Relaxed crystal structures

Ni2CuIn (I4/mmm), relaxed in r2SCAN:
{"group": "I4/mmm", "cell": {"a": 3.874, "c": 6.878}, "sites": [["Ni", "4d", 0, 0.5, 0.25], ["Cu", "2a", 0, 0, 0], ["In", "2b", 0, 0, 0.5]]}

Ni2CuIn (Fm-3m), relaxed in r2SCAN:
{"group": "Fm-3m", "cell": {"a": 5.913}, "sites": [["Ni", "8c", 0.25, 0.25, 0.25], ["Cu", "4a", 0, 0, 0], ["In", "4b", 0.5, 0.5, 0.5]]}
